Relaxed structures: Pmc21 AlInN2(110) [wurtzite (10-10)] on Pnma Ca2GeO4(100)

1 cell of AlInN2(110) on 1 of Ca2GeO4(100), with [001] along [001]; the film is strained by +2.0% and −2.4% in the plane and +0.1% along its normal. The learned potential PET-MAD placed the film on the substrate, for up to three pairs of terminations. DFT then relaxed up to 6 Å on each side of the interface, with the rest of the substrate held and the rest of the film rigid, and the same atoms of each slab alone.

The strained slab of Pmc21 AlInN2(110) [wurtzite (10-10)] alone (14 Al, 14 In and 28 N atoms), relaxed in r2SCAN+rVV10:
56
Lattice="5.2371 0 0 0 6.7692 0 0 0 32" pbc="T T F"
In 1.816 3.527 7.047
N 3.586 6.679 7.003
N 3.869 3.597 7.072
Al 1.866 0.076 7.334
In 4.319 1.688 7.813
Al 4.329 5.221 7.835
N 0.97 5.315 7.774
N 1.238 1.686 7.992
In 1.737 5.164 9.829
N 3.901 5.28 9.773
N 3.623 1.59 9.894
Al 1.769 1.742 9.87
N 1.005 0.216 10.64
Al 4.371 0.099 10.729
N 1.272 3.322 10.831
In 4.33 3.394 10.752
In 1.742 0.066 12.633
N 3.909 0.146 12.597
Al 1.764 3.394 12.694
N 3.629 3.273 12.778
N 1.01 1.866 13.503
Al 4.383 1.746 13.587
In 4.361 5.074 13.646
N 1.293 4.996 13.683
In 1.742 1.729 15.492
N 3.909 1.809 15.456
N 3.629 4.936 15.637
Al 1.764 5.057 15.553
Al 4.383 3.409 16.446
N 1.01 3.529 16.363
N 1.293 6.659 16.542
In 4.361 6.737 16.505
N 3.909 3.471 18.315
In 1.742 3.392 18.352
Al 1.764 6.72 18.413
N 3.629 6.599 18.496
N 1.01 5.191 19.222
Al 4.383 5.072 19.305
N 1.293 1.553 19.401
In 4.361 1.63 19.364
In 1.713 5.066 21.24
N 3.888 5.144 21.171
Al 1.756 1.596 21.264
N 3.627 1.483 21.354
N 1.008 0.1 22.103
Al 4.39 6.727 22.124
N 1.286 3.187 22.223
In 4.355 3.302 22.162
N 3.849 0.015 24.005
In 1.694 0.001 24.176
N 3.588 3.144 24.229
Al 1.711 3.245 24.154
Al 4.484 1.617 24.662
N 1.242 4.866 24.929
In 4.428 4.939 24.937
N 0.97 1.778 24.98
